Relaxed surfaces of ZrSe4Ga2 (P3m1)

Miller indices refer to the conventional cell with roughly a = 3.8 Å, c = 16.1 Å. A slab's termination, or an adsorbate's site, needn't be the most stable one. Unless it was free, the lattice is the bulk crystal's, which may come from another functional.

A (0001) slab (2 Ga, 4 Se and 1 Zr atoms), relaxed in r2SCAN with the first 3 atoms held:
7
Lattice="3.7899 0 0 -1.895 3.2822 0 0 0 26.4002" pbc="T T F"
Ga 0 2.188 11.085
Se 0 0 12.23
Se 0 2.188 15.759
Se 0 0 7.501
Ga 0 2.188 8.645
Zr 0 0 17.328
Se 1.895 1.094 18.897

A (01-16) slab (12 Ga, 24 Se and 6 Zr atoms), relaxed in r2SCAN with the first 20 atoms held:
42
Lattice="3.7899 0 0 0 24.7111 0 0 0 28.7386" pbc="T T F"
Se 0 7.93 11.465
Se 0 21.637 11.494
Ga 0 17.727 13.029
Ga 1.895 21.817 13.067
Se 1.895 5.16 13.308
Se 1.895 16.164 13.281
Zr 1.895 7.853 13.378
Se 1.895 10.545 13.448
Se 1.895 24.252 13.476
Ga 1.895 20.343 15.012
Ga 0 24.432 15.05
Se 0 7.776 15.291
Se 0 18.779 15.263
Zr 0 10.468 15.361
Se 0 13.161 15.431
Se 0 2.157 15.459
Ga 1.895 2.337 17.033
Ga 0 22.958 16.995
Se 1.895 21.395 17.246
Se 1.895 10.392 17.273
Se 0 2.131 7.68
Se 0 15.944 7.802
Ga 1.895 16.497 9.064
Zr 1.895 2.792 9.282
Se 1.895 5.375 9.44
Se 1.895 18.92 9.576
Ga 0 19.189 11.102
Se 0 13.447 11.159
Ga 1.895 14.835 11.196
Se 0 2.561 11.271
Zr 0 5.215 11.412
Zr 1.895 13.111 17.316
Se 1.895 4.865 17.439
Se 1.895 15.761 17.477
Ga 0 4.02 18.733
Ga 1.895 0.897 19.047
Se 0 24.017 19.221
Se 0 12.943 19.299
Zr 0 15.523 19.461
Ga 0 3.263 21.034
Se 1.895 16.182 21.07
Se 1.895 1.727 21.388
